Relaxed structures from a DFT study of SiH2I2 adsorbed on bare amorphous InGaZnO4

They can include metastable forms and reference structures, such as a clean host or a free molecule. Learned potentials proposed many of the starting structures, and made any amorphous part.

A slab (Ga12H8I2In12O51SiZn12), relaxed in r2SCAN+rVV10 with the first 49 atoms held:
98
Lattice="10.829 0 0 0.3179 10.7511 0 0 0 32" pbc="T T F"
H 6.159 1.301 5.038
H 9.985 6.903 5
O 6.706 1.677 5.732
H 1.831 8.44 5.737
O 10.09 6.826 5.95
H 6.772 5.285 6.134
O 8.868 9.608 6.05
O 2.513 8.651 6.381
H 3.297 10.146 6.561
Zn 3.717 7.121 6.902
Zn 6.086 3.032 7.03
O 6.423 4.947 6.963
O 2.601 5.678 7.016
In 7.698 0.346 7.124
Zn 0.766 6.134 7.088
Ga 9.493 8.29 7.071
O 3.888 10.652 7.162
O 5.386 7.717 7.442
O 4.489 2.702 8.114
O 0.259 7.92 8.051
O 1.716 3.176 8.243
Zn 1.709 9.127 8.236
Ga 4.83 9.322 8.173
O 7.258 2.042 8.269
In 2.622 1.39 8.402
H 9.552 5.044 8.396
O 10.501 5.272 8.447
O 8.415 7.617 8.45
O 6.345 10.305 8.376
In 3.377 4.463 8.578
In 6.727 6.307 8.645
O 9.246 10.389 8.787
O 0.994 0.127 8.881
O 3.435 8.629 9.243
In 5.629 1.426 9.6
O 8.09 4.944 9.619
O 4.987 5.459 9.582
Ga 10.218 0.599 9.681
O 9.913 2.411 9.734
Zn 8.079 2.971 9.749
In 10.23 7.105 9.838
In 7.68 9.351 9.783
In 0.573 3.853 9.89
O 3.678 0.929 10.12
O 2.184 5.177 10.183
Zn 4.381 7.154 10.381
O 6.287 7.765 10.385
O 6.467 2.804 10.964
Zn 2.419 8.977 10.968
O 6.562 0.067 10.988
O 8.85 8.279 11.131
O 0.623 8.376 11.066
O 10.431 5.513 11.183
O 1.523 2.414 11.269
Zn 5.727 4.574 11.28
Ga 8.701 4.996 11.417
O 10.035 0.251 11.575
Ga 2.947 1.295 11.823
O 3.274 7.351 11.968
Ga 7.195 7.543 12.119
Ga 10.179 9.19 12.137
O 8.99 3.372 12.248
In 2.409 5.407 12.229
O 7.187 5.688 12.179
O 3.002 10.206 12.303
In 6.447 1.194 12.646
In 10.721 2.141 12.551
O 4.303 4.591 12.588
O 4.408 1.72 12.861
O 5.922 8.416 13.224
Zn 4.068 8.671 13.212
O 8.501 7.923 13.507
O 1.189 4.549 13.675
O 1.562 1.533 13.765
Ga 4.74 3.309 13.842
Zn 1.82 10.426 13.834
O 10.819 9.605 13.932
O 6.584 2.872 13.957
Ga 8.317 3.377 14.012
O 7.713 10.631 14.047
Zn 9.184 0.232 14.423
O 9.572 2.048 14.391
Ga 7.076 8.968 14.586
O 8.906 4.941 14.748
O 2.706 8.864 14.804
Ga 8.663 6.798 14.99
Ga 10.81 4.979 15.068
In 2.001 2.958 15.236
Zn 0.668 8.286 15.233
O 3.921 3.424 15.404
O 10.501 6.768 15.375
O 7.518 7.822 15.937
I 5.154 10.543 16.018
O 0.565 3.856 16.315
Si 2.858 9.232 16.428
H 1.374 8.592 16.732
I 1.409 0.606 17.267
H 3.482 8.334 17.413

A slab (Ga12H8I2In12O51SiZn12), relaxed in r2SCAN+rVV10 with the first 49 atoms held:
98
Lattice="10.829 0 0 0.3179 10.7511 0 0 0 32" pbc="T T F"
H 6.159 1.301 5.038
H 9.985 6.903 5
O 6.706 1.677 5.732
H 1.831 8.44 5.737
O 10.09 6.826 5.95
H 6.772 5.285 6.134
O 8.868 9.608 6.05
O 2.513 8.651 6.381
H 3.297 10.146 6.561
Zn 3.717 7.121 6.902
Zn 6.086 3.032 7.03
O 6.423 4.947 6.963
O 2.601 5.678 7.016
In 7.698 0.346 7.124
Zn 0.766 6.134 7.088
Ga 9.493 8.29 7.071
O 3.888 10.652 7.162
O 5.386 7.717 7.442
O 4.489 2.702 8.114
O 0.259 7.92 8.051
O 1.716 3.176 8.243
Zn 1.709 9.127 8.236
Ga 4.83 9.322 8.173
O 7.258 2.042 8.269
In 2.622 1.39 8.402
H 9.552 5.044 8.396
O 10.501 5.272 8.447
O 8.415 7.617 8.45
O 6.345 10.305 8.376
In 3.377 4.463 8.578
In 6.727 6.307 8.645
O 9.246 10.389 8.787
O 0.994 0.127 8.881
O 3.435 8.629 9.243
In 5.629 1.426 9.6
O 8.09 4.944 9.619
O 4.987 5.459 9.582
Ga 10.218 0.599 9.681
O 9.913 2.411 9.734
Zn 8.079 2.971 9.749
In 10.23 7.105 9.838
In 7.68 9.351 9.783
In 0.573 3.853 9.89
O 3.678 0.929 10.12
O 2.184 5.177 10.183
Zn 4.381 7.154 10.381
O 6.287 7.765 10.385
O 6.467 2.804 10.964
Zn 2.419 8.977 10.968
O 6.543 0.064 10.98
O 0.621 8.387 11.042
O 8.85 8.283 11.139
O 10.433 5.513 11.184
O 1.518 2.423 11.339
Zn 5.718 4.57 11.284
Ga 8.699 5 11.419
O 10.027 0.264 11.564
Ga 2.948 1.283 11.8
O 3.26 7.356 11.957
Ga 7.172 7.54 12.128
Ga 10.186 9.207 12.114
In 2.392 5.425 12.231
O 7.175 5.68 12.173
O 8.996 3.382 12.257
O 2.953 10.228 12.313
In 10.7 2.118 12.593
O 4.281 4.588 12.589
In 6.409 1.173 12.651
O 4.372 1.717 12.875
O 5.872 8.395 13.211
Zn 4.02 8.649 13.249
O 8.445 7.9 13.52
O 1.187 4.614 13.719
Ga 4.731 3.31 13.839
O 1.459 1.551 13.932
O 6.556 2.865 13.942
O 10.791 9.624 13.903
Zn 1.838 10.46 13.9
Ga 8.286 3.371 14.007
O 7.668 10.591 14.001
Zn 9.12 0.21 14.387
O 9.503 2.023 14.397
Ga 6.994 8.954 14.603
O 8.861 4.923 14.77
O 2.634 8.885 14.779
Ga 8.587 6.779 14.998
Ga 10.756 5.001 15.103
In 2.002 3.098 15.211
Zn 0.569 8.305 15.202
O 3.942 3.414 15.426
O 10.423 6.777 15.392
O 7.442 7.791 15.944
I 5.148 10.408 16.04
O 0.525 3.852 16.324
Si 2.895 8.796 16.432
H 1.282 8.542 16.698
I 3.752 6.58 16.859
H 2.793 9.749 17.549

A slab (Ga12H8I2In12O51SiZn12), relaxed in r2SCAN+rVV10 with the first 49 atoms held:
98
Lattice="10.829 0 0 0.3179 10.7511 0 0 0 32" pbc="T T F"
H 6.159 1.301 5.038
H 9.985 6.903 5
O 6.706 1.677 5.732
H 1.831 8.44 5.737
O 10.09 6.826 5.95
H 6.772 5.285 6.134
O 8.868 9.608 6.05
O 2.513 8.651 6.381
H 3.297 10.146 6.561
Zn 3.717 7.121 6.902
Zn 6.086 3.032 7.03
O 6.423 4.947 6.963
O 2.601 5.678 7.016
In 7.698 0.346 7.124
Zn 0.766 6.134 7.088
Ga 9.493 8.29 7.071
O 3.888 10.652 7.162
O 5.386 7.717 7.442
O 4.489 2.702 8.114
O 0.259 7.92 8.051
O 1.716 3.176 8.243
Zn 1.709 9.127 8.236
Ga 4.83 9.322 8.173
O 7.258 2.042 8.269
In 2.622 1.39 8.402
H 9.552 5.044 8.396
O 10.501 5.272 8.447
O 8.415 7.617 8.45
O 6.345 10.305 8.376
In 3.377 4.463 8.578
In 6.727 6.307 8.645
O 9.246 10.389 8.787
O 0.994 0.127 8.881
O 3.435 8.629 9.243
In 5.629 1.426 9.6
O 8.09 4.944 9.619
O 4.987 5.459 9.582
Ga 10.218 0.599 9.681
O 9.913 2.411 9.734
Zn 8.079 2.971 9.749
In 10.23 7.105 9.838
In 7.68 9.351 9.783
In 0.573 3.853 9.89
O 3.678 0.929 10.12
O 2.184 5.177 10.183
Zn 4.381 7.154 10.381
O 6.287 7.765 10.385
O 6.467 2.804 10.964
Zn 2.419 8.977 10.968
O 6.539 0.061 11.013
O 0.609 8.415 10.967
O 10.439 5.527 11.203
O 8.822 8.277 11.185
Zn 5.71 4.554 11.269
O 1.483 2.466 11.449
Ga 8.693 5.016 11.414
O 9.949 0.262 11.494
Ga 2.918 1.268 11.784
O 3.25 7.328 11.931
Ga 7.11 7.521 12.136
Ga 10.205 9.225 12.092
In 2.4 5.425 12.199
O 7.144 5.663 12.159
O 9.013 3.42 12.27
O 2.843 10.282 12.268
In 10.588 1.958 12.594
O 4.269 4.585 12.588
In 6.387 1.121 12.718
O 4.325 1.7 12.931
O 5.783 8.408 13.261
Zn 3.89 8.415 13.457
O 8.342 7.806 13.573
Ga 4.723 3.32 13.838
O 1.249 4.628 13.766
O 10.676 9.631 13.816
O 6.527 2.884 13.946
Zn 1.839 10.331 13.95
O 1.268 1.438 14.039
Ga 8.262 3.383 13.987
O 7.526 10.636 14.256
O 9.367 1.965 14.363
Ga 7.056 8.895 14.544
O 2.514 8.717 14.718
Zn 9.08 0.123 14.822
O 8.879 4.948 14.779
Ga 10.746 5.145 14.892
In 2 3 15.032
Ga 8.598 6.831 15.147
Zn 0.717 8.401 15.254
O 3.869 3.459 15.414
O 10.474 6.855 15.394
O 7.377 7.845 16.01
O 0.449 3.897 16.231
H 9.203 2.624 17.105
I 10.515 10.107 17.081
Si 10.339 3.462 17.526
H 0.383 2.796 18.511
I 9.398 5.503 18.491

A slab (Ga12H8I2In12O51SiZn12), relaxed in r2SCAN+rVV10 with the first 49 atoms held:
98
Lattice="10.829 0 0 0.3179 10.7511 0 0 0 32" pbc="T T F"
H 6.159 1.301 5.038
H 9.985 6.903 5
O 6.706 1.677 5.732
H 1.831 8.44 5.737
O 10.09 6.826 5.95
H 6.772 5.285 6.134
O 8.868 9.608 6.05
O 2.513 8.651 6.381
H 3.297 10.146 6.561
Zn 3.717 7.121 6.902
Zn 6.086 3.032 7.03
O 6.423 4.947 6.963
O 2.601 5.678 7.016
In 7.698 0.346 7.124
Zn 0.766 6.134 7.088
Ga 9.493 8.29 7.071
O 3.888 10.652 7.162
O 5.386 7.717 7.442
O 4.489 2.702 8.114
O 0.259 7.92 8.051
O 1.716 3.176 8.243
Zn 1.709 9.127 8.236
Ga 4.83 9.322 8.173
O 7.258 2.042 8.269
In 2.622 1.39 8.402
H 9.552 5.044 8.396
O 10.501 5.272 8.447
O 8.415 7.617 8.45
O 6.345 10.305 8.376
In 3.377 4.463 8.578
In 6.727 6.307 8.645
O 9.246 10.389 8.787
O 0.994 0.127 8.881
O 3.435 8.629 9.243
In 5.629 1.426 9.6
O 8.09 4.944 9.619
O 4.987 5.459 9.582
Ga 10.218 0.599 9.681
O 9.913 2.411 9.734
Zn 8.079 2.971 9.749
In 10.23 7.105 9.838
In 7.68 9.351 9.783
In 0.573 3.853 9.89
O 3.678 0.929 10.12
O 2.184 5.177 10.183
Zn 4.381 7.154 10.381
O 6.287 7.765 10.385
O 6.467 2.804 10.964
Zn 2.419 8.977 10.968
O 6.564 0.071 10.986
O 0.616 8.42 10.984
O 10.432 5.521 11.185
O 8.84 8.298 11.183
Zn 5.707 4.563 11.293
O 1.506 2.422 11.361
Ga 8.703 4.986 11.421
O 10.007 0.276 11.519
Ga 2.95 1.286 11.826
O 3.275 7.357 11.95
Ga 7.215 7.524 12.111
Ga 10.215 9.245 12.102
In 2.385 5.425 12.237
O 7.172 5.675 12.166
O 9.006 3.388 12.278
O 2.957 10.204 12.35
In 10.66 2.03 12.602
O 4.262 4.55 12.591
In 6.492 1.196 12.653
O 4.416 1.659 12.88
Zn 4.113 8.693 13.108
O 5.958 8.484 13.182
O 8.476 7.804 13.58
Ga 4.728 3.266 13.842
O 1.214 4.752 13.804
O 10.793 9.649 13.818
O 1.491 1.529 13.894
O 6.575 2.898 13.937
Zn 1.781 10.409 13.928
Ga 8.317 3.392 14.039
O 7.665 10.661 14.121
O 9.498 2.022 14.397
Ga 7.191 8.952 14.501
O 8.882 4.947 14.821
Zn 9.08 0.269 14.912
Ga 8.535 6.757 15.138
In 1.957 3.099 15.185
Ga 10.785 5.11 15.192
O 3.915 3.306 15.416
Zn 10.992 8.546 15.42
I 2.927 8.701 15.623
O 10.344 6.834 15.676
O 7.352 7.87 15.957
O 0.538 3.888 16.349
O 10.059 9.951 16.41
I 7.075 0.776 17.584
Si 9.346 10.052 17.878
H 8.888 8.739 18.369
H 10.237 10.722 18.847

A slab (Ga12H8I2In12O51SiZn12), relaxed in r2SCAN+rVV10 with the first 49 atoms held:
98
Lattice="10.829 0 0 0.3179 10.7511 0 0 0 32" pbc="T T F"
H 6.159 1.301 5.038
H 9.985 6.903 5
O 6.706 1.677 5.732
H 1.831 8.44 5.737
O 10.09 6.826 5.95
H 6.772 5.285 6.134
O 8.868 9.608 6.05
O 2.513 8.651 6.381
H 3.297 10.146 6.561
Zn 3.717 7.121 6.902
Zn 6.086 3.032 7.03
O 6.423 4.947 6.963
O 2.601 5.678 7.016
In 7.698 0.346 7.124
Zn 0.766 6.134 7.088
Ga 9.493 8.29 7.071
O 3.888 10.652 7.162
O 5.386 7.717 7.442
O 4.489 2.702 8.114
O 0.259 7.92 8.051
O 1.716 3.176 8.243
Zn 1.709 9.127 8.236
Ga 4.83 9.322 8.173
O 7.258 2.042 8.269
In 2.622 1.39 8.402
H 9.552 5.044 8.396
O 10.501 5.272 8.447
O 8.415 7.617 8.45
O 6.345 10.305 8.376
In 3.377 4.463 8.578
In 6.727 6.307 8.645
O 9.246 10.389 8.787
O 0.994 0.127 8.881
O 3.435 8.629 9.243
In 5.629 1.426 9.6
O 8.09 4.944 9.619
O 4.987 5.459 9.582
Ga 10.218 0.599 9.681
O 9.913 2.411 9.734
Zn 8.079 2.971 9.749
In 10.23 7.105 9.838
In 7.68 9.351 9.783
In 0.573 3.853 9.89
O 3.678 0.929 10.12
O 2.184 5.177 10.183
Zn 4.381 7.154 10.381
O 6.287 7.765 10.385
O 6.467 2.804 10.964
Zn 2.419 8.977 10.968
O 6.535 0.058 11.014
O 0.607 8.424 10.957
O 10.442 5.529 11.206
O 8.824 8.28 11.183
Zn 5.723 4.559 11.251
O 1.486 2.463 11.447
Ga 8.7 5.008 11.416
O 9.954 0.273 11.498
Ga 2.918 1.267 11.787
O 3.236 7.319 11.927
Ga 7.109 7.52 12.131
Ga 10.207 9.235 12.084
In 2.39 5.407 12.206
O 7.155 5.662 12.162
O 9.034 3.418 12.281
O 2.843 10.279 12.275
In 10.611 1.96 12.617
O 4.276 4.595 12.55
In 6.371 1.107 12.723
O 4.32 1.707 12.935
O 5.768 8.388 13.258
Zn 3.869 8.396 13.457
O 8.344 7.817 13.567
Ga 4.74 3.347 13.807
O 1.248 4.592 13.774
O 10.675 9.631 13.812
O 6.535 2.873 13.933
Ga 8.27 3.362 13.989
Zn 1.843 10.332 13.963
O 1.293 1.443 14.055
O 7.491 10.617 14.266
O 9.371 1.946 14.378
Ga 7.032 8.872 14.548
O 2.486 8.701 14.721
Zn 9.051 0.104 14.812
O 8.877 4.925 14.795
Ga 10.748 5.125 14.891
In 2.06 2.96 15.103
Ga 8.583 6.809 15.113
Zn 0.679 8.384 15.238
O 3.914 3.55 15.38
O 10.448 6.822 15.445
O 7.326 7.772 15.984
O 0.493 3.948 16.251
I 10.297 9.951 17.083
Si 0.143 3.381 17.745
H 9.743 2.567 17.77
I 2.088 1.919 18.16
H 0.143 4.458 18.752

A slab (Ga12H6In12O51Zn12), relaxed in r2SCAN+rVV10 with the first 49 atoms held:
93
Lattice="10.829 0 0 0.3179 10.7511 0 0 0 28" pbc="T T F"
H 6.159 1.301 5.038
H 9.985 6.903 5
O 6.706 1.677 5.732
H 1.831 8.44 5.737
O 10.09 6.826 5.95
H 6.772 5.285 6.134
O 8.868 9.608 6.05
O 2.513 8.651 6.381
H 3.297 10.146 6.561
Zn 3.717 7.121 6.902
Zn 6.086 3.032 7.03
O 6.423 4.947 6.963
O 2.601 5.678 7.016
In 7.698 0.346 7.124
Zn 0.766 6.134 7.088
Ga 9.493 8.29 7.071
O 3.888 10.652 7.162
O 5.386 7.717 7.442
O 4.489 2.702 8.114
O 0.259 7.92 8.051
O 1.716 3.176 8.243
Zn 1.709 9.127 8.236
Ga 4.83 9.322 8.173
O 7.258 2.042 8.269
In 2.622 1.39 8.402
H 9.552 5.044 8.396
O 10.501 5.272 8.447
O 8.415 7.617 8.45
O 6.345 10.305 8.376
In 3.377 4.463 8.578
In 6.727 6.307 8.645
O 9.246 10.389 8.787
O 0.994 0.127 8.881
O 3.435 8.629 9.243
In 5.629 1.426 9.6
O 8.09 4.944 9.619
O 4.987 5.459 9.582
Ga 10.218 0.599 9.681
O 9.913 2.411 9.734
Zn 8.079 2.971 9.749
In 10.23 7.105 9.838
In 7.68 9.351 9.783
In 0.573 3.853 9.89
O 3.678 0.929 10.12
O 2.184 5.177 10.183
Zn 4.381 7.154 10.381
O 6.287 7.765 10.385
O 6.467 2.804 10.964
Zn 2.419 8.977 10.968
O 0.628 8.566 10.641
O 6.555 0.055 11.025
O 10.44 5.55 11.201
O 8.865 8.286 11.198
O 1.487 2.426 11.325
Zn 5.703 4.568 11.294
Ga 8.699 5.037 11.4
O 10.016 0.262 11.572
Ga 2.909 1.284 11.85
O 3.316 7.414 11.96
Ga 10.358 9.178 11.996
Ga 7.247 7.558 12.13
O 8.961 3.418 12.216
In 2.382 5.492 12.239
O 7.174 5.71 12.177
O 2.919 10.225 12.384
In 10.628 2.097 12.556
O 4.24 4.562 12.572
In 6.499 1.223 12.669
Zn 4.275 8.979 12.789
O 4.413 1.655 12.868
O 5.997 8.562 13.19
O 0.552 8.85 13.448
O 8.46 7.862 13.645
O 1.497 1.541 13.802
Ga 4.676 3.272 13.824
O 1.179 4.802 13.786
O 6.535 2.941 13.924
Ga 8.264 3.476 13.972
Zn 1.355 10.494 14.043
O 7.326 0.019 14.307
O 9.458 2.136 14.351
Ga 7.202 9.019 14.547
O 8.83 5.004 14.781
Zn 9.057 0.439 15.047
In 1.878 3.103 15.155
Ga 10.74 5.165 15.168
Ga 8.447 6.77 15.193
Zn 10.719 8.539 15.263
O 3.836 3.311 15.381
O 10.915 10.338 15.637
O 10.254 6.847 15.767
O 7.287 7.915 15.992
O 0.463 3.909 16.305
